Relaxed surfaces of Hf4BN2 (R-3m)

Miller indices refer to the conventional cell with roughly a = 3.3 Å, c = 31.0 Å. A slab's termination, or an adsorbate's site, needn't be the most stable one. Unless it was free, the lattice is the bulk crystal's, which may come from another functional.

A (10-17) slab with C added as an adsorbate (B6CHf24N12), relaxed in RPBE with the first 22 atoms held:
43
Lattice="6.635 0 0 -1.6587 12.5325 0 0 0 20.4446" pbc="T T F"
B 1.659 3.308 6.341
B 4.976 3.308 6.341
Hf 1.659 11.034 6.404
Hf 4.976 11.034 6.404
N 0 12.469 6.381
N 3.317 12.469 6.381
Hf 0 1.618 6.567
Hf 3.317 1.618 6.567
Hf 0 5.027 6.684
Hf 3.317 5.027 6.684
N 1.659 6.709 6.737
N 4.976 6.709 6.737
Hf 0 8.171 6.963
Hf 3.317 8.171 6.963
Hf 0 12.437 8.74
Hf 3.317 12.437 8.74
N 0 1.52 8.758
N 3.317 1.52 8.758
Hf 1.659 3.212 8.841
Hf 4.976 3.212 8.841
B 0 4.849 8.972
B 3.317 4.849 8.972
Hf 1.656 6.484 9.116
Hf 4.978 6.485 9.116
N 0.001 8.182 9.181
N 3.319 8.172 9.203
Hf 1.676 9.815 9.195
Hf 4.959 9.814 9.193
Hf -0.002 1.446 10.965
Hf 3.318 1.501 10.983
N 1.68 2.953 11.204
N 4.955 2.956 11.206
Hf 0.002 4.431 11.23
Hf 3.319 4.649 11.257
Hf 0.001 8.315 11.344
Hf 3.319 8.079 11.38
N 1.677 9.791 11.548
Hf 0.003 11.284 11.542
N 4.962 9.796 11.55
Hf 3.319 11.208 11.558
B 1.49 6.379 11.796
B 5.147 6.381 11.796
C 0.001 6.361 12.141

A (10-17) slab with C added as an adsorbate (B6CHf24N12), relaxed in RPBE with the first 22 atoms held:
43
Lattice="6.635 0 0 -1.6587 12.5325 0 0 0 20.4446" pbc="T T F"
B 1.659 3.308 6.341
B 4.976 3.308 6.341
Hf 1.659 11.034 6.404
Hf 4.976 11.034 6.404
N 0 12.469 6.381
N 3.317 12.469 6.381
Hf 0 1.618 6.567
Hf 3.317 1.618 6.567
Hf 0 5.027 6.684
Hf 3.317 5.027 6.684
N 1.659 6.709 6.737
N 4.976 6.709 6.737
Hf 0 8.171 6.963
Hf 3.317 8.171 6.963
Hf 0 12.437 8.74
Hf 3.317 12.437 8.74
N 0 1.52 8.758
N 3.317 1.52 8.758
Hf 1.659 3.212 8.841
Hf 4.976 3.212 8.841
B 0 4.849 8.972
B 3.317 4.849 8.972
Hf 1.66 6.487 9.099
Hf 4.974 6.481 9.096
N 0.008 8.191 9.194
N 3.31 8.194 9.198
Hf 4.973 9.765 9.189
Hf 1.658 9.793 9.251
Hf 3.318 1.56 10.971
Hf 0 1.548 11.057
N 1.688 3.021 11.193
N 4.947 3.02 11.194
Hf 0.001 4.692 11.252
Hf 3.317 4.684 11.255
Hf 0.004 8.064 11.379
Hf 3.313 8.065 11.384
N 4.976 9.653 11.486
B 1.658 6.381 11.592
B 4.975 6.388 11.592
N 1.657 9.699 11.572
Hf -0.086 11.201 11.662
Hf 3.401 11.199 11.663
C 4.974 12.465 12.371

A (10-17) slab with O added as an adsorbate (B6Hf24N12O), relaxed in RPBE with the first 22 atoms held:
43
Lattice="6.635 0 0 -1.6587 12.5325 0 0 0 20.4446" pbc="T T F"
B 1.659 3.308 6.341
B 4.976 3.308 6.341
Hf 1.659 11.034 6.404
Hf 4.976 11.034 6.404
N 0 12.469 6.381
N 3.317 12.469 6.381
Hf 0 1.618 6.567
Hf 3.317 1.618 6.567
Hf 0 5.027 6.684
Hf 3.317 5.027 6.684
N 1.659 6.709 6.737
N 4.976 6.709 6.737
Hf 0 8.171 6.963
Hf 3.317 8.171 6.963
Hf 0 12.437 8.74
Hf 3.317 12.437 8.74
N 0 1.52 8.758
N 3.317 1.52 8.758
Hf 1.659 3.212 8.841
Hf 4.976 3.212 8.841
B 0 4.849 8.972
B 3.317 4.849 8.972
Hf 1.659 6.489 9.101
Hf 4.976 6.49 9.099
N 0 8.183 9.189
N 3.316 8.186 9.19
Hf 1.656 9.794 9.23
Hf 4.975 9.805 9.212
Hf 3.318 1.546 10.942
Hf 0 1.445 11.03
N 1.653 2.983 11.192
N 4.981 2.983 11.19
Hf -0.001 4.663 11.257
Hf 3.317 4.679 11.256
Hf 0.004 8.079 11.377
Hf 3.312 8.078 11.378
N 4.975 9.69 11.504
B 1.657 6.379 11.594
B 4.977 6.382 11.603
N 1.659 9.74 11.572
Hf -0.048 11.219 11.595
Hf 3.364 11.22 11.598
O 4.976 12.418 12.383
